Relaxed surfaces of TiSn4O6 (P-421c)

Miller indices refer to the conventional cell with roughly a = 12.8 Å, c = 5.9 Å. A slab's termination, or an adsorbate's site, needn't be the most stable one. Unless it was free, the lattice is the bulk crystal's, which may come from another functional.

A (211) slab (72 O, 48 Sn and 12 Ti atoms), relaxed in r2SCAN with the first 54 atoms held:
132
Lattice="13.4899 0 0 -5.1451 16.1126 0 0 0 27.8675" pbc="T T F"
O 9.656 8.087 11.724
Sn 7.113 0.142 11.872
O 6.288 2.109 11.909
O -0.094 15.642 11.883
O -2.935 10.976 11.976
Sn 0.259 8.366 12.063
O -0.108 10.445 12.071
O 11.206 0.44 12.193
Sn 10.858 2.494 12.166
Sn 4.274 2.69 12.164
Sn 9.473 6.102 12.535
Sn 2.928 6.245 12.473
O 2.321 8.272 12.669
Ti -2.688 12.784 12.729
Sn 6.634 8.65 12.827
O 7.486 6.725 12.996
O 7.735 4.066 13.288
Sn 10.217 9.357 13.333
Ti 6.202 5.306 13.392
O -2.553 14.649 13.362
O 8.231 15.11 13.372
O 4.78 6.673 13.454
Sn 0.525 11.905 13.491
O 8.22 9.908 13.555
O 3.614 1.351 13.714
Sn 7.431 11.877 13.684
O 4.908 3.9 13.802
Sn 3.14 9.722 13.921
Sn -0.701 15.563 13.918
O 10.07 2.357 14.134
O -1.488 12.08 14.101
O 9.379 12.662 14.093
Sn 6.244 15.483 14.051
Sn 1.659 1.97 14.269
O 1.185 10.189 14.609
Sn 8.073 2.504 14.71
Ti -3.975 14.527 14.724
O 6.106 8.517 14.889
O 12.183 0.848 15.333
O 6.338 5.682 15.324
Ti 4.915 7.049 15.387
O 1.416 0.223 15.478
Sn 11.656 2.91 15.479
O 3.383 8.289 15.49
O 7.084 11.573 15.716
O 2.478 3.016 15.874
Sn 4.541 3.628 15.863
O 3.715 5.595 15.9
O 7.982 14.462 15.968
Sn -2.314 11.852 16.055
O -2.681 13.931 16.063
O 8.633 3.926 16.185
Sn 8.285 5.98 16.157
Sn 1.701 6.176 16.156
O -0.346 9.729 7.427
Sn -0.847 11.713 7.668
O -0.343 7.036 8.431
O 9.773 3.294 8.71
O 4.786 4.685 8.805
Sn 8.814 5.132 8.775
Sn 5.255 2.788 8.867
Ti -0.124 8.739 8.88
Sn 2.813 14.756 8.86
O -2.373 11.493 9.116
Sn -1.112 5.375 9.259
O 10.242 0.637 9.439
O 10.59 6.304 9.419
Ti 8.955 1.899 9.492
O 7.227 3.174 9.509
O 0.154 11.337 9.538
O 7.479 0.429 9.685
Sn 9.948 8.352 9.682
Sn 5.606 6.203 9.823
O 1.31 8.674 10.138
O -1.533 9.078 10.082
O 1.322 13.9 10.06
Sn -0.756 14.578 10.248
Sn 3.358 8.89 10.545
Sn 7.935 12.549 10.541
O 7.231 14.511 10.529
Ti -1.526 11.078 10.624
O 3.758 6.882 10.664
Sn 1.728 11.933 10.684
Sn 5.316 15.219 10.782
O 8.618 5.041 10.881
O 8.938 2.254 11.322
Ti 7.432 3.623 11.393
O -1.208 12.877 11.433
O -3.952 13.483 11.355
O 5.926 4.819 11.481
Sn -4.561 15.551 11.49
Sn 0.298 9.722 16.512
O -0.224 11.754 16.519
Sn 6.786 9.61 16.566
Ti 13.446 0.091 16.915
O 4.851 10.254 16.943
Sn 3.798 12.046 16.904
O 5.264 7.505 17.217
O 5.416 13.384 17.204
Sn 7.455 12.934 17.322
O 10.662 2.667 17.443
O 0.862 4.838 17.479
Ti 3.639 8.646 17.536
O 2.15 10 17.51
O -0.02 1.977 17.559
Sn -2.011 15.263 17.602
Sn 4.747 15.292 17.739
O 2.431 7.286 17.842
Sn 1.794 3.066 17.939
Sn 0.44 13.147 18.04
O 6.772 15.78 18.015
O 7.727 5.477 18.075
O -4.037 15.574 18.099
Sn 8.669 3.477 18.205
Sn -1.068 5.689 18.168
O -1.503 13.499 18.443
Ti 11.997 2.376 18.739
Sn 5.841 6.112 18.899
O 3.537 11.937 19.121
O -0.166 6.97 19.349
O 4.036 9.071 19.26
O 0.699 11.558 19.32
O -1.103 3.955 19.355
Ti 2.086 10.485 19.362
O 5.019 14.649 19.751
O 6.59 7.711 19.857
Sn 5.938 9.541 19.911
Sn 1.705 7.062 20.018
O 11.622 1.311 20.138
Sn 7.045 15.482 20.153
O 1.585 9.14 20.346
Sn 4.379 12.952 20.651
